Relaxed structures from a DFT study of the step GeH4(g) → GeH3* + H* (at the two atoms of one dimer (bare Ge and bare Ge)) on otherwise H-covered Si(001)-2×1

They can include metastable forms, forms that only their symmetry keeps from distorting, and reference structures, such as a clean host or a free molecule. Many lattices were held, and may come from another functional. Learned potentials proposed many of the starting structures, and made any amorphous part.

A slab (3 Ge, 50 H and 110 Si atoms), relaxed in r2SCAN+rVV10 with the first 64 atoms held:
163
Lattice="15.3748 0 0 0 15.3748 0 0 0 22" pbc="T T F"
H 1.922 0.789 4.75
H 5.766 0.789 4.75
H 9.609 0.789 4.75
H 13.453 0.789 4.75
H 1.922 3.055 4.75
H 5.766 3.055 4.75
H 9.609 3.055 4.75
H 13.453 3.055 4.75
H 1.922 4.633 4.75
H 5.766 4.633 4.75
H 9.609 4.633 4.75
H 13.453 4.633 4.75
H 1.922 6.899 4.75
H 5.766 6.899 4.75
H 9.609 6.899 4.75
H 13.453 6.899 4.75
H 1.922 8.476 4.75
H 5.766 8.476 4.75
H 9.609 8.476 4.75
H 13.453 8.476 4.75
H 1.922 10.742 4.75
H 5.766 10.742 4.75
H 9.609 10.742 4.75
H 13.453 10.742 4.75
H 1.922 12.32 4.75
H 5.766 12.32 4.75
H 9.609 12.32 4.75
H 13.453 12.32 4.75
H 1.922 14.586 4.75
H 5.766 14.586 4.75
H 9.609 14.586 4.75
H 13.453 14.586 4.75
Si 1.922 1.922 5.718
Si 5.766 1.922 5.718
Si 9.609 1.922 5.718
Si 13.453 1.922 5.718
Si 1.922 5.766 5.718
Si 5.766 5.766 5.718
Si 9.609 5.766 5.718
Si 13.453 5.766 5.718
Si 1.922 9.609 5.718
Si 5.766 9.609 5.718
Si 9.609 9.609 5.718
Si 13.453 9.609 5.718
Si 1.922 13.453 5.718
Si 5.766 13.453 5.718
Si 9.609 13.453 5.718
Si 13.453 13.453 5.718
Si 0 1.922 7.077
Si 3.844 1.922 7.077
Si 7.687 1.922 7.077
Si 11.531 1.922 7.077
Si 0 5.766 7.077
Si 3.844 5.766 7.077
Si 7.687 5.766 7.077
Si 11.531 5.766 7.077
Si 0 9.609 7.077
Si 3.844 9.609 7.077
Si 7.687 9.609 7.077
Si 11.531 9.609 7.077
Si 0 13.453 7.077
Si 3.844 13.453 7.077
Si 7.687 13.453 7.077
Si 11.531 13.453 7.077
Si 3.876 0 8.433
Si 7.654 0 8.432
Si 11.565 0 8.432
Si 15.343 0 8.432
Si 3.876 3.843 8.432
Si 7.655 3.843 8.433
Si 11.564 3.843 8.433
Si 15.343 3.843 8.432
Si 3.877 7.687 8.434
Si 7.656 7.687 8.434
Si 11.563 7.687 8.435
Si 15.341 7.687 8.434
Si 3.875 11.531 8.432
Si 7.654 11.532 8.432
Si 11.563 11.531 8.433
Si 15.343 11.532 8.432
Si 1.922 -0.001 9.706
Si 9.61 0 9.703
Si 1.922 3.843 9.705
Si 9.61 3.844 9.707
Si 1.921 7.687 9.706
Si 9.608 7.687 9.711
Si 1.921 11.53 9.706
Si 9.607 11.533 9.704
Si 5.765 0 9.873
Si 13.454 0 9.872
Si 5.765 3.841 9.871
Si 13.455 3.842 9.871
Si 5.767 7.687 9.876
Si 13.452 7.687 9.875
Si 5.764 11.533 9.871
Si 13.455 11.533 9.871
Si 1.922 1.921 11.019
Si 9.61 1.921 11.017
Si 1.922 5.765 11.019
Si 9.61 5.764 11.025
Si 1.92 9.609 11.02
Si 9.605 9.613 11.019
Si 1.922 13.452 11.019
Si 9.61 13.454 11.018
Si 5.766 1.921 11.274
Si 13.455 1.921 11.273
Si 5.764 5.761 11.273
Si 13.456 5.761 11.273
Si 5.763 9.613 11.273
Si 13.455 9.613 11.272
Si 5.765 13.453 11.274
Si 13.454 13.453 11.274
Si 0.111 1.921 12.512
Si 3.734 1.921 12.512
Si 7.798 1.915 12.51
Si 11.423 1.916 12.509
Si 7.794 5.738 12.51
Si 11.428 5.745 12.509
Si 0.111 5.764 12.513
Si 3.734 5.764 12.511
Si 0.108 9.609 12.515
Si 3.733 9.61 12.512
Si 7.792 9.636 12.509
Si 11.421 9.631 12.497
Si 0.11 13.452 12.512
Si 3.734 13.452 12.512
Si 7.798 13.459 12.51
Si 11.423 13.458 12.51
Si 0.719 -0.001 13.729
Si 3.126 -0.001 13.729
Si 8.407 0 13.729
Si 10.814 0 13.729
Si 0.719 3.842 13.73
Si 3.126 3.843 13.729
Si 8.408 3.828 13.733
Si 10.816 3.831 13.731
Si 0.72 7.686 13.73
Si 3.127 7.686 13.728
Si 0.718 11.531 13.731
Si 3.125 11.531 13.73
Si 8.408 11.546 13.732
Si 10.816 11.541 13.727
Ge 8.37 7.687 13.771
Ge 10.868 7.692 13.79
H 0.185 -0.001 15.123
H 3.66 0 15.122
H 7.872 0 15.122
H 11.35 0.001 15.121
H 0.184 3.843 15.124
H 3.661 3.843 15.123
H 7.872 3.83 15.126
H 11.351 3.828 15.124
H 0.192 7.681 15.126
H 3.661 7.687 15.121
H 0.183 11.531 15.125
H 3.66 11.531 15.123
H 7.873 11.543 15.126
H 11.354 11.533 15.12
H 7.815 7.688 15.207
Ge 11.862 7.779 15.996
H 13.039 8.757 15.972
H 12.382 6.4 16.404
H 10.848 8.256 17.036

A slab (3 Ge, 50 H and 110 Si atoms), relaxed in rev-vdW-DF2 with the first 64 atoms held:
163
Lattice="15.3748 0 0 0 15.3748 0 0 0 22" pbc="T T F"
H 1.922 0.789 4.75
H 5.766 0.789 4.75
H 9.609 0.789 4.75
H 13.453 0.789 4.75
H 1.922 3.055 4.75
H 5.766 3.055 4.75
H 9.609 3.055 4.75
H 13.453 3.055 4.75
H 1.922 4.633 4.75
H 5.766 4.633 4.75
H 9.609 4.633 4.75
H 13.453 4.633 4.75
H 1.922 6.899 4.75
H 5.766 6.899 4.75
H 9.609 6.899 4.75
H 13.453 6.899 4.75
H 1.922 8.476 4.75
H 5.766 8.476 4.75
H 9.609 8.476 4.75
H 13.453 8.476 4.75
H 1.922 10.742 4.75
H 5.766 10.742 4.75
H 9.609 10.742 4.75
H 13.453 10.742 4.75
H 1.922 12.32 4.75
H 5.766 12.32 4.75
H 9.609 12.32 4.75
H 13.453 12.32 4.75
H 1.922 14.586 4.75
H 5.766 14.586 4.75
H 9.609 14.586 4.75
H 13.453 14.586 4.75
Si 1.922 1.922 5.718
Si 5.766 1.922 5.718
Si 9.609 1.922 5.718
Si 13.453 1.922 5.718
Si 1.922 5.766 5.718
Si 5.766 5.766 5.718
Si 9.609 5.766 5.718
Si 13.453 5.766 5.718
Si 1.922 9.609 5.718
Si 5.766 9.609 5.718
Si 9.609 9.609 5.718
Si 13.453 9.609 5.718
Si 1.922 13.453 5.718
Si 5.766 13.453 5.718
Si 9.609 13.453 5.718
Si 13.453 13.453 5.718
Si 0 1.922 7.077
Si 3.844 1.922 7.077
Si 7.687 1.922 7.077
Si 11.531 1.922 7.077
Si 0 5.766 7.077
Si 3.844 5.766 7.077
Si 7.687 5.766 7.077
Si 11.531 5.766 7.077
Si 0 9.609 7.077
Si 3.844 9.609 7.077
Si 7.687 9.609 7.077
Si 11.531 9.609 7.077
Si 0 13.453 7.077
Si 3.844 13.453 7.077
Si 7.687 13.453 7.077
Si 11.531 13.453 7.077
Si 3.876 0 8.443
Si 7.654 0 8.443
Si 11.565 0 8.443
Si 15.342 0 8.443
Si 3.876 3.843 8.443
Si 7.655 3.843 8.443
Si 11.563 3.844 8.444
Si 15.343 3.843 8.442
Si 3.878 7.687 8.445
Si 7.656 7.687 8.445
Si 11.562 7.687 8.446
Si 15.341 7.687 8.444
Si 3.875 11.532 8.443
Si 7.653 11.532 8.442
Si 11.563 11.531 8.444
Si 15.343 11.532 8.442
Si 1.922 0 9.726
Si 9.609 0 9.724
Si 1.922 3.843 9.726
Si 9.609 3.845 9.728
Si 1.922 7.687 9.727
Si 9.608 7.687 9.733
Si 1.921 11.531 9.726
Si 9.607 11.532 9.726
Si 5.765 0 9.891
Si 13.454 0 9.89
Si 5.765 3.841 9.889
Si 13.455 3.841 9.889
Si 5.768 7.687 9.895
Si 13.451 7.687 9.894
Si 5.764 11.533 9.889
Si 13.455 11.533 9.888
Si 9.609 1.921 11.049
Si 9.609 13.454 11.049
Si 1.922 1.922 11.051
Si 1.922 5.765 11.05
Si 9.609 5.764 11.059
Si 1.92 9.609 11.051
Si 9.604 9.612 11.053
Si 1.922 13.453 11.051
Si 5.765 1.921 11.3
Si 13.454 1.921 11.299
Si 5.764 5.76 11.299
Si 13.456 5.761 11.298
Si 5.763 9.614 11.3
Si 13.456 9.614 11.297
Si 5.765 13.453 11.3
Si 13.454 13.454 11.299
Si 7.795 1.915 12.549
Si 11.425 1.916 12.548
Si 11.431 5.743 12.547
Si 11.425 9.634 12.537
Si 7.795 13.459 12.55
Si 11.425 13.459 12.549
Si 0.107 1.922 12.552
Si 3.737 1.922 12.552
Si 7.789 5.737 12.553
Si 0.108 5.764 12.552
Si 3.737 5.764 12.551
Si 0.106 9.609 12.554
Si 3.736 9.61 12.551
Si 7.789 9.637 12.552
Si 0.107 13.453 12.552
Si 3.736 13.453 12.552
Si 0.713 0 13.783
Si 3.13 0 13.783
Si 8.402 0 13.783
Si 10.818 0.001 13.782
Si 0.713 3.843 13.784
Si 3.13 3.843 13.783
Si 8.403 3.826 13.787
Si 10.821 3.83 13.785
Si 0.717 7.686 13.782
Si 3.133 7.687 13.781
Ge 8.363 7.687 13.834
Ge 10.879 7.692 13.846
Si 0.712 11.531 13.784
Si 3.129 11.531 13.783
Si 8.403 11.547 13.787
Si 10.82 11.543 13.781
H 0.167 0 15.186
H 3.676 0 15.185
H 7.854 0 15.185
H 11.367 0.001 15.184
H 0.166 3.844 15.186
H 3.676 3.844 15.186
H 7.856 3.827 15.19
H 11.368 3.827 15.187
H 0.178 7.682 15.188
H 3.678 7.687 15.184
H 0.165 11.53 15.187
H 3.676 11.531 15.186
H 7.857 11.545 15.189
H 11.37 11.535 15.183
H 7.795 7.688 15.281
H 13.085 8.753 16.033
Ge 11.898 7.768 16.062
H 12.421 6.374 16.461
H 10.882 8.245 17.117

A slab (3 Ge, 50 H and 110 Si atoms), relaxed in PBEsol with the first 64 atoms held:
163
Lattice="15.3748 0 0 0 15.3748 0 0 0 22" pbc="T T F"
H 1.922 0.789 4.75
H 5.766 0.789 4.75
H 9.609 0.789 4.75
H 13.453 0.789 4.75
H 1.922 3.055 4.75
H 5.766 3.055 4.75
H 9.609 3.055 4.75
H 13.453 3.055 4.75
H 1.922 4.633 4.75
H 5.766 4.633 4.75
H 9.609 4.633 4.75
H 13.453 4.633 4.75
H 1.922 6.899 4.75
H 5.766 6.899 4.75
H 9.609 6.899 4.75
H 13.453 6.899 4.75
H 1.922 8.476 4.75
H 5.766 8.476 4.75
H 9.609 8.476 4.75
H 13.453 8.476 4.75
H 1.922 10.742 4.75
H 5.766 10.742 4.75
H 9.609 10.742 4.75
H 13.453 10.742 4.75
H 1.922 12.32 4.75
H 5.766 12.32 4.75
H 9.609 12.32 4.75
H 13.453 12.32 4.75
H 1.922 14.586 4.75
H 5.766 14.586 4.75
H 9.609 14.586 4.75
H 13.453 14.586 4.75
Si 1.922 1.922 5.718
Si 5.766 1.922 5.718
Si 9.609 1.922 5.718
Si 13.453 1.922 5.718
Si 1.922 5.766 5.718
Si 5.766 5.766 5.718
Si 9.609 5.766 5.718
Si 13.453 5.766 5.718
Si 1.922 9.609 5.718
Si 5.766 9.609 5.718
Si 9.609 9.609 5.718
Si 13.453 9.609 5.718
Si 1.922 13.453 5.718
Si 5.766 13.453 5.718
Si 9.609 13.453 5.718
Si 13.453 13.453 5.718
Si 0 1.922 7.077
Si 3.844 1.922 7.077
Si 7.687 1.922 7.077
Si 11.531 1.922 7.077
Si 0 5.766 7.077
Si 3.844 5.766 7.077
Si 7.687 5.766 7.077
Si 11.531 5.766 7.077
Si 0 9.609 7.077
Si 3.844 9.609 7.077
Si 7.687 9.609 7.077
Si 11.531 9.609 7.077
Si 0 13.453 7.077
Si 3.844 13.453 7.077
Si 7.687 13.453 7.077
Si 11.531 13.453 7.077
Si 3.878 0 8.433
Si 7.652 0 8.432
Si 11.567 0 8.432
Si 15.341 0 8.432
Si 3.878 3.843 8.432
Si 7.653 3.844 8.433
Si 11.566 3.844 8.433
Si 15.341 3.843 8.432
Si 3.88 7.687 8.434
Si 7.654 7.687 8.434
Si 11.565 7.687 8.435
Si 15.339 7.687 8.434
Si 3.878 11.531 8.432
Si 7.652 11.532 8.432
Si 11.565 11.531 8.433
Si 15.341 11.532 8.432
Si 1.922 0 9.705
Si 9.61 0 9.703
Si 1.922 3.843 9.705
Si 9.61 3.845 9.707
Si 1.922 7.687 9.705
Si 9.609 7.687 9.71
Si 1.922 11.531 9.705
Si 9.608 11.532 9.705
Si 5.765 0 9.874
Si 13.454 0 9.874
Si 5.765 3.842 9.873
Si 13.455 3.842 9.872
Si 5.768 7.687 9.878
Si 13.452 7.687 9.876
Si 5.765 11.533 9.873
Si 13.455 11.533 9.872
Si 1.923 1.922 11.02
Si 9.61 1.921 11.019
Si 1.923 5.765 11.02
Si 9.61 5.765 11.027
Si 1.922 9.609 11.021
Si 9.607 9.612 11.022
Si 1.922 13.453 11.021
Si 9.61 13.455 11.019
Si 5.766 1.921 11.274
Si 13.455 1.921 11.273
Si 5.766 5.762 11.274
Si 13.456 5.762 11.272
Si 5.765 9.613 11.274
Si 13.455 9.613 11.271
Si 5.765 13.454 11.274
Si 13.455 13.454 11.273
Si 0.11 1.921 12.511
Si 3.736 1.922 12.511
Si 7.797 1.915 12.508
Si 11.424 1.917 12.508
Si 7.794 5.741 12.512
Si 11.429 5.747 12.508
Si 0.11 5.764 12.511
Si 3.736 5.764 12.511
Si 0.109 9.61 12.511
Si 3.735 9.61 12.511
Si 7.794 9.634 12.511
Si 11.424 9.631 12.5
Si 0.109 13.453 12.511
Si 3.735 13.453 12.511
Si 7.797 13.46 12.509
Si 11.424 13.46 12.508
Si 0.723 0 13.725
Si 3.122 0 13.725
Si 8.411 0 13.725
Si 10.81 0.001 13.725
Si 0.723 3.843 13.725
Si 3.122 3.843 13.725
Si 8.412 3.828 13.727
Si 10.812 3.832 13.725
Si 0.723 7.687 13.723
Si 3.123 7.687 13.723
Si 0.722 11.531 13.725
Si 3.122 11.531 13.725
Si 8.412 11.547 13.727
Si 10.812 11.543 13.722
Ge 8.378 7.687 13.774
Ge 10.87 7.692 13.793
H 0.189 -0.001 15.133
H 3.656 0 15.133
H 7.875 0 15.133
H 11.346 0.002 15.132
H 0.188 3.843 15.134
H 3.656 3.844 15.134
H 7.877 3.828 15.136
H 11.347 3.831 15.134
H 0.19 7.686 15.133
H 3.656 7.688 15.133
H 0.188 11.53 15.134
H 3.656 11.531 15.134
H 7.878 11.545 15.136
H 11.349 11.536 15.131
H 7.824 7.688 15.218
Ge 11.853 7.756 16.007
H 13.054 8.716 15.99
H 12.343 6.357 16.412
H 10.836 8.25 17.046
